Relaxed structures from a DFT study of a vacancy of P beside a vacancy of P in the same plane in free-standing monolayer phosphorene

They can include metastable forms and reference structures, such as a clean host or a free molecule. Learned potentials proposed many of the starting structures, and made any amorphous part.

A slab (P142, charge -2), relaxed in r2SCAN+rVV10:
142
Lattice="19.7268 0 0 0 27.5215 0 0 0 18" pbc="T T F"
P 18.2 2.739 7.656
P 16.371 26.947 7.713
P 1.656 2.747 7.828
P 14.861 2.709 7.84
P 0.092 4.238 7.789
P 18.097 25.592 7.831
P 11.55 2.705 7.932
P 16.53 4.147 7.908
P 13.2 4.171 7.923
P 14.713 25.511 7.874
P 13.129 27.045 7.881
P 19.501 27.286 7.949
P 8.239 2.71 8.003
P 3.291 4.151 7.974
P 6.58 4.165 8.03
P 9.893 4.169 7.98
P 4.938 7.249 8.048
P 1.671 7.262 7.999
P 8.236 7.277 8.046
P 11.535 7.29 8.019
P 14.838 7.289 8.009
P 18.116 7.281 8.002
P 0.039 8.736 8.043
P 9.88 8.75 8.05
P 13.186 8.751 8.043
P 16.48 8.758 8.037
P 14.769 21.036 8.034
P 13.108 22.493 8.016
P 16.412 22.51 8.016
P 11.451 25.615 7.975
P 9.823 27.099 7.984
P 4.938 2.695 8.067
P 3.305 8.725 8.066
P 6.574 8.727 8.072
P 1.653 11.859 8.06
P 4.929 11.854 8.075
P 8.217 11.864 8.075
P 11.513 11.874 8.069
P 14.805 11.876 8.066
P 18.099 11.865 8.063
P 0.014 13.333 8.08
P 3.291 13.328 8.087
P 6.567 13.328 8.087
P 9.859 13.335 8.077
P 13.157 13.344 8.072
P 16.456 13.336 8.074
P 1.639 16.474 8.081
P 4.912 16.474 8.088
P 8.189 16.477 8.084
P 11.486 16.469 8.075
P 14.786 16.468 8.068
P 18.083 16.469 8.072
P 3.274 17.949 8.096
P 9.838 17.939 8.079
P 13.135 17.934 8.066
P 16.434 17.934 8.067
P 19.723 17.943 8.082
P 6.547 17.951 8.09
P 11.452 21.039 8.056
P 1.639 21.11 8.096
P 4.868 21.145 8.116
P 8.152 21.086 8.083
P 18.089 21.08 8.051
P 9.817 22.525 8.05
P 3.235 22.629 8.121
P 6.527 22.588 8.104
P 19.722 22.569 8.079
P 4.803 25.748 8.123
P 8.141 25.664 8.051
P 6.52 27.16 8.078
P 1.525 25.969 8.261
P 3.227 27.355 8.348
P 18.578 1.355 9.427
P 16.599 0.326 9.735
P 13.267 0.385 9.95
P 14.962 1.827 9.883
P 11.614 1.857 10.006
P 0.012 4.884 9.973
P 13.204 4.942 10.029
P 16.505 4.91 10.022
P 14.753 24.833 10.012
P 18.026 24.891 9.981
P 9.923 0.427 10.055
P 6.585 0.484 10.148
P 8.276 1.896 10.086
P 3.292 4.907 10.117
P 6.603 4.966 10.125
P 9.907 4.964 10.078
P 1.642 6.36 10.094
P 4.926 6.406 10.144
P 8.256 6.432 10.122
P 11.563 6.418 10.085
P 14.861 6.386 10.068
P 18.13 6.395 10.072
P 9.881 9.559 10.144
P 13.174 9.561 10.137
P 16.46 9.557 10.138
P 11.525 11.029 10.15
P 14.818 11.031 10.148
P 16.426 18.78 10.149
P 14.775 20.242 10.134
P 18.065 20.255 10.143
P 9.827 23.38 10.128
P 13.12 23.357 10.086
P 16.412 23.392 10.076
P 11.484 24.833 10.081
P 8.192 24.864 10.147
P 4.904 1.933 10.203
P 0.019 9.542 10.162
P 3.294 9.542 10.184
P 6.583 9.548 10.168
P 1.656 11.014 10.162
P 4.935 11.015 10.17
P 8.227 11.02 10.16
P 18.108 11.02 10.153
P 0 14.162 10.178
P 3.281 14.16 10.186
P 6.566 14.161 10.178
P 9.855 14.169 10.164
P 13.149 14.173 10.159
P 16.441 14.169 10.164
P 1.641 15.633 10.173
P 4.922 15.632 10.177
P 8.206 15.634 10.17
P 11.499 15.639 10.162
P 14.796 15.639 10.157
P 18.086 15.636 10.163
P 3.264 18.789 10.188
P 6.538 18.793 10.177
P 9.83 18.773 10.165
P 13.13 18.772 10.15
P 19.709 18.787 10.169
P 11.48 20.237 10.152
P 1.622 20.261 10.179
P 4.897 20.269 10.193
P 8.19 20.252 10.17
P 6.518 23.423 10.185
P 19.666 23.436 10.151
P 3.205 23.498 10.205
P 4.887 24.931 10.195
P 3.166 0.686 10.344
P 1.537 24.961 10.267

A slab (P142, charge -2, net moment 2 μB), relaxed in r2SCAN+rVV10:
142
Lattice="19.7268 0 0 0 27.5215 0 0 0 18" pbc="T T F"
P 18.2 2.693 7.735
P 16.335 26.923 7.689
P 18.056 25.558 7.796
P 11.566 2.716 7.926
P 14.868 2.708 7.863
P 0.11 4.158 7.912
P 3.317 4.164 7.949
P 14.681 25.484 7.851
P 11.437 25.607 7.949
P 13.114 27.035 7.862
P 19.461 27.245 7.903
P 1.726 2.684 8.036
P 4.995 2.749 7.979
P 8.264 2.737 7.969
P 16.55 4.132 7.974
P 6.634 4.223 7.999
P 9.922 4.189 7.994
P 13.218 4.18 7.959
P 13.094 22.474 8.036
P 16.394 22.488 8.035
P 8.141 25.654 8.008
P 6.513 27.148 8.013
P 9.815 27.097 7.951
P 1.673 7.281 8.099
P 4.969 7.293 8.115
P 8.267 7.312 8.099
P 11.552 7.308 8.091
P 14.843 7.293 8.091
P 18.115 7.287 8.103
P 0.032 8.751 8.141
P 3.314 8.75 8.148
P 6.609 8.768 8.146
P 9.911 8.78 8.138
P 13.201 8.763 8.139
P 16.479 8.765 8.139
P 11.444 21.019 8.097
P 14.751 21.015 8.077
P 1.625 21.077 8.126
P 4.868 21.111 8.147
P 8.151 21.066 8.126
P 18.069 21.055 8.093
P 9.813 22.508 8.067
P 19.707 22.536 8.078
P 3.228 22.586 8.11
P 6.523 22.559 8.11
P 4.801 25.738 8.064
P 3.206 27.304 8.128
P 1.654 11.878 8.201
P 4.944 11.875 8.205
P 8.235 11.881 8.202
P 11.522 11.887 8.196
P 14.803 11.886 8.197
P 18.091 11.882 8.199
P 0.009 13.346 8.212
P 3.298 13.343 8.216
P 6.586 13.344 8.216
P 9.875 13.352 8.21
P 13.161 13.357 8.206
P 16.447 13.351 8.208
P 1.633 16.467 8.204
P 4.916 16.467 8.209
P 8.197 16.467 8.204
P 11.485 16.463 8.194
P 14.777 16.462 8.189
P 18.07 16.464 8.194
P 3.274 17.936 8.191
P 6.554 17.938 8.188
P 9.84 17.932 8.18
P 13.129 17.928 8.168
P 16.422 17.928 8.167
P 19.714 17.932 8.178
P 1.491 25.919 8.161
P 18.539 1.265 9.471
P 16.555 0.26 9.738
P 13.242 0.362 9.95
P 14.948 1.792 9.898
P 9.901 0.418 10.034
P 11.598 1.844 10.001
P 0.031 4.867 10.048
P 14.734 24.836 10.008
P 18.01 24.889 9.959
P 6.565 0.469 10.087
P 3.072 0.81 10.063
P 8.257 1.894 10.053
P 4.916 1.956 10.08
P 3.335 4.903 10.077
P 13.21 4.92 10.088
P 16.51 4.887 10.097
P 6.634 4.963 10.121
P 9.921 4.95 10.116
P 1.67 6.343 10.148
P 14.866 6.365 10.148
P 9.812 23.395 10.139
P 13.1 23.365 10.108
P 16.394 23.395 10.091
P 19.661 23.449 10.134
P 11.468 24.844 10.075
P 8.179 24.882 10.121
P 4.964 6.405 10.179
P 8.281 6.427 10.166
P 11.576 6.402 10.156
P 18.136 6.371 10.158
P 16.413 18.803 10.244
P 1.615 20.279 10.231
P 4.894 20.287 10.246
P 8.187 20.276 10.237
P 11.472 20.262 10.223
P 14.764 20.267 10.205
P 18.053 20.276 10.207
P 6.505 23.446 10.178
P 3.195 23.498 10.176
P 4.864 24.941 10.154
P 1.538 24.969 10.195
P 0.021 9.541 10.251
P 3.308 9.541 10.258
P 6.605 9.548 10.257
P 16.459 9.55 10.25
P 9.897 9.555 10.256
P 13.18 9.552 10.256
P 1.663 11.012 10.28
P 4.953 11.011 10.284
P 8.248 11.021 10.286
P 11.538 11.025 10.284
P 14.819 11.025 10.282
P 18.105 11.016 10.279
P 3.285 14.175 10.309
P 6.576 14.174 10.311
P 9.863 14.18 10.311
P 13.148 14.185 10.308
P 16.434 14.183 10.304
P 19.722 14.179 10.305
P 1.64 15.647 10.301
P 4.929 15.644 10.306
P 8.215 15.648 10.307
P 11.502 15.654 10.304
P 14.79 15.656 10.298
P 18.078 15.651 10.296
P 3.259 18.809 10.267
P 6.538 18.814 10.265
P 9.826 18.797 10.265
P 13.122 18.796 10.253
P 19.699 18.81 10.252

A slab (P142, charge -2), relaxed in HSE06:
142
Lattice="19.7035 0 0 0 27.4992 0 0 0 18" pbc="T T F"
P 18.172 2.725 7.646
P 16.362 26.915 7.641
P 14.844 2.729 7.83
P 0.09 4.2 7.791
P 14.706 25.476 7.815
P 18.1 25.577 7.79
P 13.129 27.015 7.834
P 11.535 2.708 7.917
P 13.177 4.18 7.919
P 16.522 4.15 7.919
P 11.452 25.587 7.927
P 19.487 27.285 7.919
P 8.225 2.696 8.029
P 9.87 4.161 7.997
P 11.51 7.304 8.035
P 14.807 7.315 8.01
P 8.154 21.05 8.048
P 11.451 21.006 8.022
P 14.763 21.01 8.001
P 18.078 21.057 8.02
P 0 22.549 8.025
P 9.818 22.491 8.003
P 13.103 22.463 7.968
P 16.403 22.485 7.968
P 8.152 25.633 8.013
P 9.827 27.071 7.953
P 3.252 4.005 8.077
P 6.54 4.119 8.085
P 1.658 7.24 8.073
P 4.938 7.252 8.114
P 8.22 7.282 8.066
P 18.057 7.306 8.059
P 0.031 8.729 8.089
P 3.291 8.713 8.12
P 6.567 8.739 8.102
P 9.856 8.759 8.081
P 13.154 8.768 8.069
P 16.432 8.802 8.051
P 1.646 11.854 8.124
P 4.923 11.852 8.13
P 8.207 11.867 8.12
P 11.493 11.879 8.108
P 14.776 11.878 8.108
P 18.068 11.861 8.114
P 0.007 13.327 8.124
P 3.284 13.323 8.132
P 6.558 13.326 8.13
P 9.845 13.34 8.12
P 13.133 13.349 8.113
P 16.428 13.334 8.117
P 14.771 16.449 8.09
P 1.638 16.459 8.106
P 4.909 16.46 8.11
P 8.184 16.46 8.105
P 11.474 16.452 8.096
P 18.062 16.452 8.095
P 3.273 17.933 8.094
P 6.545 17.933 8.09
P 9.831 17.922 8.084
P 13.123 17.914 8.071
P 16.415 17.916 8.069
P 19.7 17.925 8.081
P 1.646 21.094 8.06
P 4.869 21.125 8.078
P 3.241 22.613 8.073
P 6.536 22.558 8.052
P 4.821 25.708 8.066
P 6.532 27.122 8.07
P 4.939 2.604 8.178
P 1.543 25.954 8.205
P 3.256 27.325 8.317
P 1.545 2.755 8.614
P 18.549 1.325 9.405
P 16.574 0.294 9.658
P 14.957 1.806 9.842
P 13.269 0.366 9.895
P 19.666 4.844 9.906
P 14.748 24.809 9.943
P 18.013 24.873 9.922
P 9.945 0.399 10.018
P 11.621 1.836 9.967
P 13.181 4.949 10.011
P 16.478 4.936 10.022
P 14.832 6.394 10.048
P 13.119 23.332 10.022
P 16.405 23.372 10.012
P 11.481 24.801 10.018
P 8.295 1.852 10.088
P 3.309 4.88 10.11
P 9.894 4.959 10.079
P 1.619 6.292 10.099
P 8.244 6.42 10.124
P 11.541 6.417 10.081
P 18.071 6.443 10.101
P 16.418 9.556 10.149
P 9.825 18.773 10.147
P 13.123 18.772 10.132
P 16.413 18.782 10.127
P 19.692 18.793 10.141
P 11.474 20.235 10.115
P 14.764 20.243 10.098
P 1.625 20.267 10.138
P 8.188 20.252 10.133
P 18.049 20.258 10.108
P 9.831 23.343 10.064
P 6.519 23.395 10.118
P 19.657 23.425 10.081
P 3.21 23.482 10.142
P 8.198 24.825 10.09
P 4.895 24.907 10.133
P 6.636 0.406 10.157
P 6.592 4.963 10.151
P 4.934 6.417 10.181
P 0.008 9.533 10.175
P 3.285 9.535 10.2
P 6.579 9.545 10.185
P 9.863 9.558 10.166
P 13.147 9.563 10.157
P 1.645 11.009 10.195
P 4.928 11.007 10.201
P 8.215 11.022 10.187
P 11.502 11.029 10.173
P 14.784 11.037 10.175
P 18.073 11.01 10.181
P 3.277 14.169 10.202
P 6.559 14.17 10.2
P 9.843 14.177 10.191
P 13.129 14.179 10.186
P 16.418 14.172 10.188
P 19.7 14.169 10.195
P 1.636 15.64 10.187
P 4.917 15.641 10.19
P 8.197 15.643 10.185
P 11.485 15.647 10.179
P 14.776 15.644 10.173
P 18.06 15.642 10.178
P 3.265 18.796 10.158
P 6.535 18.797 10.153
P 4.898 20.275 10.15
P 1.547 24.948 10.2
P 4.955 1.834 10.273
P 3.232 0.539 10.359

A slab (P142), relaxed in HSE06:
142
Lattice="19.7035 0 0 0 27.4992 0 0 0 18" pbc="T T F"
P 16.267 26.876 7.699
P 5.08 2.935 7.751
P 3.383 4.326 7.836
P 14.602 25.449 7.84
P 17.967 25.486 7.767
P 1.985 2.64 7.949
P 18.251 2.564 7.911
P 11.598 2.707 7.947
P 14.917 2.661 7.938
P 8.292 2.79 7.9
P 6.743 4.36 7.912
P 11.368 25.605 7.927
P 13.056 27.022 7.863
P 9.751 27.105 7.912
P 6.432 27.154 7.901
P 19.361 27.173 7.917
P 3.099 27.25 7.874
P 13.276 4.149 8.016
P 9.98 4.205 7.994
P 14.695 21 8.049
P 9.757 22.506 8.032
P 13.038 22.462 8.007
P 16.341 22.469 8.013
P 19.656 22.513 8.046
P 8.072 25.663 7.951
P 4.722 25.753 8.024
P 16.627 4.057 8.091
P 5.008 7.317 8.12
P 8.31 7.323 8.113
P 11.591 7.28 8.137
P 11.385 21.011 8.067
P 18.018 21.035 8.066
P 1.593 21.05 8.09
P 4.832 21.086 8.107
P 8.099 21.063 8.09
P 3.194 22.558 8.068
P 6.468 22.55 8.064
P 1.413 25.848 8.107
P 0.231 3.96 8.178
P 14.881 7.236 8.168
P 18.157 7.228 8.173
P 1.693 7.274 8.152
P 0.054 8.735 8.194
P 3.332 8.749 8.17
P 13.249 8.721 8.194
P 16.518 8.698 8.21
P 6.653 8.784 8.153
P 9.963 8.773 8.171
P 1.667 11.855 8.222
P 4.953 11.858 8.213
P 8.245 11.86 8.214
P 11.533 11.858 8.221
P 14.814 11.853 8.226
P 18.089 11.853 8.23
P 0.023 13.323 8.224
P 3.306 13.324 8.218
P 6.595 13.324 8.215
P 9.886 13.325 8.219
P 13.172 13.324 8.224
P 16.448 13.323 8.226
P 1.622 16.445 8.19
P 4.901 16.444 8.191
P 8.178 16.443 8.189
P 11.464 16.442 8.186
P 14.754 16.444 8.183
P 18.043 16.444 8.185
P 3.26 17.914 8.166
P 6.536 17.914 8.162
P 9.817 17.91 8.159
P 13.105 17.909 8.152
P 16.396 17.911 8.152
P 19.682 17.913 8.159
P 18.492 1.078 9.582
P 2.853 1.193 9.582
P 16.467 0.128 9.775
P 4.878 2.139 9.81
P 13.174 0.329 9.946
P 6.43 0.54 9.935
P 14.919 1.725 9.949
P 17.946 24.841 9.917
P 9.806 0.433 9.981
P 11.543 1.834 9.997
P 8.174 1.939 9.964
P 3.403 4.934 9.996
P 11.4 24.839 10.026
P 14.666 24.8 9.973
P 8.106 24.898 10.049
P 9.948 4.934 10.107
P 13.243 4.876 10.128
P 6.682 4.974 10.056
P 13.022 23.342 10.058
P 9.734 23.403 10.079
P 16.326 23.354 10.057
P 19.607 23.415 10.09
P 3.159 23.47 10.119
P 6.442 23.457 10.11
P 1.506 24.938 10.14
P 4.798 24.941 10.105
P 0.14 4.836 10.225
P 16.551 4.832 10.185
P 14.906 6.317 10.208
P 18.19 6.305 10.219
P 1.743 6.361 10.192
P 5.022 6.42 10.158
P 8.327 6.433 10.159
P 11.614 6.372 10.178
P 3.237 18.793 10.222
P 6.509 18.8 10.216
P 9.787 18.79 10.212
P 13.08 18.789 10.205
P 16.374 18.794 10.203
P 19.658 18.795 10.212
P 1.595 20.263 10.182
P 4.867 20.272 10.192
P 8.147 20.268 10.181
P 11.429 20.255 10.167
P 14.722 20.257 10.154
P 18.014 20.264 10.163
P 0.052 9.538 10.279
P 3.336 9.537 10.26
P 6.627 9.545 10.251
P 9.919 9.546 10.265
P 13.202 9.531 10.279
P 16.483 9.527 10.289
P 1.692 11.008 10.29
P 4.975 11.01 10.28
P 8.269 11.015 10.282
P 11.563 11.011 10.29
P 14.841 11 10.295
P 18.112 11.008 10.301
P 0.002 14.172 10.292
P 3.286 14.167 10.288
P 6.57 14.164 10.286
P 9.856 14.169 10.288
P 13.142 14.175 10.291
P 16.423 14.176 10.293
P 1.643 15.64 10.276
P 4.926 15.636 10.275
P 8.208 15.636 10.274
P 11.494 15.642 10.272
P 14.779 15.648 10.272
P 18.063 15.646 10.273

A slab (P142, charge -1, net moment 1 μB), relaxed in HSE06:
142
Lattice="19.7035 0 0 0 27.4992 0 0 0 18" pbc="T T F"
P 5.086 2.92 7.733
P 3.386 4.307 7.801
P 17.962 25.473 7.834
P 16.261 26.858 7.753
P 18.246 2.546 7.907
P 1.988 2.623 7.942
P 14.91 2.644 7.928
P 11.595 2.691 7.936
P 8.295 2.775 7.889
P 6.75 4.347 7.872
P 14.599 25.433 7.904
P 13.053 27.004 7.907
P 6.438 27.135 7.943
P 3.101 27.233 7.921
P 13.271 4.134 7.984
P 9.98 4.19 7.957
P 5.011 7.316 8.046
P 8.313 7.322 8.039
P 8.077 25.645 8.013
P 11.368 25.59 7.988
P 9.752 27.088 7.952
P 19.36 27.157 7.961
P 0.23 3.947 8.141
P 16.62 4.041 8.058
P 14.876 7.235 8.097
P 18.154 7.226 8.103
P 1.694 7.272 8.08
P 11.589 7.278 8.063
P 0.052 8.733 8.114
P 3.334 8.747 8.089
P 13.245 8.721 8.113
P 16.514 8.696 8.13
P 6.656 8.783 8.071
P 9.964 8.772 8.089
P 4.955 11.87 8.145
P 8.247 11.871 8.145
P 11.384 21.018 8.136
P 14.691 21.007 8.118
P 18.013 21.043 8.137
P 9.759 22.511 8.109
P 13.035 22.468 8.086
P 16.336 22.474 8.093
P 19.653 22.517 8.128
P 3.193 22.563 8.148
P 6.472 22.554 8.143
P 4.727 25.739 8.087
P 1.667 11.868 8.154
P 11.531 11.87 8.151
P 14.809 11.867 8.157
P 18.087 11.867 8.162
P 0.022 13.335 8.171
P 3.308 13.335 8.166
P 6.598 13.335 8.162
P 9.886 13.339 8.165
P 13.168 13.338 8.168
P 16.445 13.336 8.172
P 1.622 16.464 8.188
P 4.902 16.463 8.188
P 8.18 16.461 8.185
P 11.462 16.461 8.181
P 14.75 16.464 8.179
P 18.04 16.464 8.182
P 3.261 17.932 8.192
P 6.538 17.932 8.186
P 9.817 17.929 8.181
P 13.101 17.928 8.174
P 16.392 17.929 8.175
P 19.681 17.93 8.184
P 1.591 21.057 8.161
P 4.833 21.094 8.176
P 8.102 21.069 8.159
P 1.413 25.834 8.17
P 18.484 1.091 9.606
P 2.863 1.208 9.603
P 16.461 0.145 9.822
P 4.886 2.154 9.809
P 13.17 0.344 9.986
P 9.806 0.451 10.017
P 6.435 0.559 9.966
P 14.912 1.741 9.961
P 11.541 1.85 10.01
P 8.177 1.956 9.976
P 3.408 4.95 9.956
P 6.685 4.989 10.016
P 17.94 24.845 9.994
P 16.547 4.849 10.143
P 13.238 4.893 10.092
P 9.948 4.952 10.07
P 1.745 6.374 10.13
P 5.027 6.437 10.099
P 8.327 6.449 10.103
P 11.612 6.389 10.123
P 13.02 23.346 10.147
P 16.321 23.358 10.144
P 11.399 24.843 10.106
P 14.662 24.806 10.053
P 8.109 24.903 10.127
P 0.14 4.853 10.176
P 14.901 6.333 10.151
P 18.188 6.32 10.158
P 0.05 9.538 10.203
P 3.338 9.537 10.185
P 6.629 9.542 10.178
P 9.919 9.546 10.194
P 13.199 9.531 10.205
P 16.479 9.529 10.213
P 1.692 11.005 10.22
P 4.979 11.006 10.212
P 8.269 11.011 10.216
P 11.561 11.01 10.224
P 14.837 11 10.225
P 18.11 11.006 10.231
P 16.369 18.777 10.248
P 1.594 20.246 10.247
P 11.428 20.238 10.238
P 14.719 20.242 10.223
P 18.01 20.247 10.23
P 8.148 20.253 10.249
P 9.735 23.406 10.166
P 19.603 23.421 10.174
P 3.16 23.476 10.201
P 6.446 23.462 10.194
P 1.505 24.943 10.212
P 4.801 24.946 10.178
P 6.572 14.146 10.253
P 0 14.157 10.254
P 3.287 14.15 10.252
P 9.856 14.153 10.256
P 13.14 14.159 10.256
P 16.419 14.161 10.256
P 1.644 15.621 10.262
P 4.929 15.617 10.263
P 8.208 15.619 10.264
P 11.492 15.625 10.264
P 14.775 15.632 10.26
P 18.06 15.628 10.26
P 3.238 18.777 10.267
P 6.511 18.784 10.262
P 9.786 18.773 10.26
P 13.078 18.772 10.252
P 19.656 18.779 10.256
P 4.869 20.256 10.257

A slab (P142, charge -2), relaxed in HSE06:
142
Lattice="19.7035 0 0 0 27.4992 0 0 0 18" pbc="T T F"
P 18.176 2.712 7.63
P 16.365 26.909 7.652
P 14.849 2.717 7.814
P 0.094 4.19 7.76
P 14.708 25.473 7.83
P 18.103 25.572 7.803
P 13.133 27.012 7.846
P 11.54 2.696 7.903
P 16.526 4.14 7.885
P 13.182 4.167 7.887
P 14.811 7.306 7.937
P 11.455 25.586 7.944
P 19.491 27.279 7.926
P 8.231 2.686 8.018
P 3.259 3.997 8.045
P 9.876 4.15 7.967
P 1.663 7.232 8.002
P 4.945 7.245 8.046
P 8.227 7.274 7.996
P 11.516 7.295 7.963
P 18.061 7.297 7.985
P 0.035 8.722 8.001
P 3.297 8.706 8.035
P 6.574 8.732 8.017
P 9.862 8.751 7.994
P 13.159 8.762 7.98
P 16.437 8.794 7.962
P 1.651 11.858 8.026
P 4.928 11.856 8.033
P 8.212 11.872 8.022
P 11.498 11.885 8.008
P 14.781 11.885 8.007
P 18.073 11.866 8.014
P 0.013 13.332 8.029
P 3.29 13.328 8.038
P 6.563 13.332 8.036
P 9.849 13.347 8.025
P 16.434 13.341 8.02
P 13.138 13.356 8.016
P 1.644 16.474 8.04
P 4.914 16.475 8.045
P 8.188 16.474 8.039
P 11.478 16.468 8.029
P 14.776 16.465 8.022
P 18.068 16.468 8.028
P 0.002 17.941 8.033
P 3.278 17.949 8.048
P 6.549 17.948 8.043
P 9.834 17.937 8.035
P 13.127 17.93 8.022
P 16.421 17.932 8.02
P 11.454 21.018 8.013
P 14.766 21.021 7.991
P 8.158 21.062 8.041
P 18.083 21.068 8.011
P 9.822 22.503 8.009
P 13.106 22.474 7.973
P 16.407 22.496 7.973
P 0.006 22.56 8.031
P 8.156 25.633 8.032
P 9.831 27.07 7.968
P 6.547 4.109 8.056
P 1.651 21.105 8.053
P 4.874 21.137 8.072
P 3.246 22.624 8.08
P 6.54 22.57 8.059
P 4.825 25.709 8.087
P 6.537 27.122 8.087
P 4.945 2.596 8.167
P 1.547 25.953 8.224
P 3.259 27.326 8.333
P 1.551 2.756 8.597
P 18.551 1.328 9.4
P 16.578 0.299 9.664
P 14.963 1.815 9.837
P 13.274 0.375 9.902
P 19.671 4.859 9.866
P 18.016 24.873 9.936
P 9.95 0.41 10.029
P 11.627 1.847 9.963
P 16.483 4.95 9.978
P 9.901 4.975 10.038
P 13.187 4.963 9.969
P 1.625 6.308 10.039
P 11.548 6.433 10.02
P 14.838 6.409 9.986
P 18.075 6.459 10.037
P 13.122 23.33 10.032
P 16.408 23.37 10.023
P 11.486 24.8 10.035
P 14.751 24.808 9.958
P 8.301 1.865 10.087
P 3.314 4.896 10.068
P 6.598 4.98 10.111
P 4.941 6.435 10.122
P 8.251 6.436 10.064
P 0.012 9.539 10.082
P 3.29 9.54 10.109
P 6.585 9.551 10.094
P 9.869 9.566 10.074
P 13.153 9.57 10.063
P 16.422 9.562 10.055
P 1.65 11.013 10.097
P 4.934 11.012 10.104
P 8.221 11.028 10.089
P 11.509 11.036 10.074
P 14.79 11.044 10.074
P 18.077 11.016 10.081
P 0.002 14.161 10.105
P 3.282 14.16 10.113
P 6.563 14.162 10.111
P 9.848 14.17 10.102
P 13.135 14.172 10.095
P 16.423 14.165 10.096
P 1.642 15.631 10.111
P 4.922 15.632 10.116
P 8.201 15.635 10.11
P 11.49 15.64 10.102
P 14.781 15.636 10.096
P 18.065 15.633 10.101
P 3.271 18.785 10.123
P 6.539 18.785 10.117
P 9.829 18.76 10.111
P 13.127 18.76 10.094
P 16.418 18.771 10.089
P 19.697 18.782 10.105
P 8.192 20.24 10.116
P 11.478 20.224 10.097
P 14.769 20.231 10.079
P 18.054 20.247 10.09
P 1.631 20.256 10.122
P 4.903 20.263 10.134
P 9.835 23.342 10.077
P 6.523 23.395 10.131
P 19.661 23.424 10.093
P 8.203 24.825 10.109
P 6.641 0.421 10.168
P 3.215 23.481 10.155
P 1.551 24.947 10.218
P 4.9 24.907 10.152
P 4.959 1.85 10.271
P 3.238 0.553 10.37

A slab (P142), relaxed in rev-vdW-DF2:
142
Lattice="19.8523 0 0 0 27.2467 0 0 0 18" pbc="T T F"
P 16.41 26.666 7.743
P 5.098 2.855 7.751
P 3.388 4.273 7.795
P 18.12 25.248 7.78
P 18.36 2.535 7.868
P 1.961 2.582 7.917
P 15.012 2.615 7.915
P 8.339 2.722 7.897
P 11.669 2.652 7.936
P 6.771 4.309 7.889
P 14.737 25.212 7.874
P 13.169 26.799 7.891
P 6.496 26.906 7.909
P 9.839 26.869 7.931
P 19.548 26.939 7.911
P 3.148 26.986 7.862
P 13.354 4.125 7.984
P 16.724 4.053 8.046
P 10.033 4.169 7.968
P 8.359 7.226 8.046
P 14.821 20.806 8.05
P 9.845 22.331 8.048
P 13.149 22.29 8.024
P 16.479 22.299 8.032
P 8.154 25.396 7.973
P 11.475 25.352 7.955
P 4.785 25.467 8.033
P 0.21 3.956 8.106
P 14.979 7.145 8.097
P 18.278 7.145 8.093
P 1.687 7.186 8.077
P 5.029 7.216 8.056
P 11.663 7.185 8.069
P 16.625 8.636 8.123
P 0.038 8.676 8.106
P 3.344 8.679 8.084
P 6.687 8.71 8.073
P 10.024 8.703 8.092
P 13.334 8.652 8.112
P 1.672 11.731 8.129
P 4.984 11.728 8.124
P 8.302 11.729 8.125
P 11.616 11.732 8.13
P 14.919 11.731 8.131
P 18.218 11.733 8.135
P 0.017 13.224 8.134
P 3.326 13.222 8.128
P 6.64 13.219 8.128
P 9.955 13.222 8.131
P 13.265 13.226 8.135
P 16.565 13.228 8.136
P 1.639 16.286 8.127
P 4.943 16.282 8.13
P 8.243 16.284 8.128
P 11.554 16.288 8.123
P 14.868 16.291 8.119
P 18.182 16.288 8.12
P 3.29 17.778 8.121
P 6.589 17.78 8.118
P 9.893 17.779 8.116
P 13.206 17.781 8.11
P 16.524 17.782 8.109
P 19.836 17.779 8.114
P 1.618 20.839 8.084
P 11.484 20.812 8.07
P 18.164 20.836 8.06
P 4.884 20.879 8.102
P 8.175 20.863 8.091
P 19.821 22.329 8.054
P 3.23 22.371 8.071
P 6.529 22.371 8.076
P 1.446 25.564 8.094
P 2.855 1.137 9.627
P 18.653 1.129 9.627
P 16.615 0.149 9.857
P 4.893 2.117 9.862
P 13.28 0.33 10.014
P 9.883 0.413 10.044
P 6.476 0.504 9.989
P 15.032 1.761 9.991
P 8.228 1.935 10.017
P 11.625 1.852 10.046
P 3.397 4.87 9.99
P 14.797 24.599 10.049
P 18.111 24.642 9.973
P 13.327 4.825 10.135
P 6.712 4.913 10.066
P 10.005 4.88 10.118
P 13.141 23.113 10.129
P 16.475 23.133 10.128
P 19.777 23.183 10.15
P 11.504 24.632 10.102
P 8.181 24.687 10.12
P 0.115 4.784 10.202
P 16.661 4.785 10.182
P 1.732 6.329 10.171
P 11.684 6.343 10.17
P 15.002 6.295 10.198
P 18.31 6.286 10.198
P 5.033 6.379 10.15
P 8.368 6.4 10.15
P 0.038 9.439 10.237
P 3.347 9.432 10.218
P 6.665 9.437 10.214
P 9.985 9.441 10.229
P 13.293 9.429 10.24
P 16.597 9.428 10.248
P 1.693 10.929 10.246
P 5.001 10.927 10.24
P 8.321 10.931 10.242
P 11.641 10.933 10.248
P 14.943 10.924 10.249
P 11.578 15.51 10.249
P 14.889 15.519 10.247
P 18.199 15.514 10.248
P 3.271 18.584 10.238
P 6.566 18.594 10.233
P 9.868 18.586 10.231
P 13.188 18.587 10.224
P 16.507 18.592 10.221
P 19.815 18.589 10.228
P 1.617 20.079 10.216
P 4.911 20.09 10.228
P 8.216 20.089 10.219
P 11.523 20.077 10.207
P 14.843 20.081 10.191
P 18.161 20.086 10.196
P 3.198 23.226 10.178
P 6.506 23.218 10.179
P 9.825 23.169 10.15
P 1.541 24.728 10.186
P 4.847 24.727 10.167
P 18.237 10.934 10.255
P 0 14.016 10.256
P 3.309 14.007 10.252
P 6.619 14.002 10.252
P 9.93 14.01 10.253
P 13.24 14.02 10.255
P 16.545 14.022 10.257
P 1.656 15.505 10.252
P 4.964 15.498 10.254
P 8.268 15.5 10.252
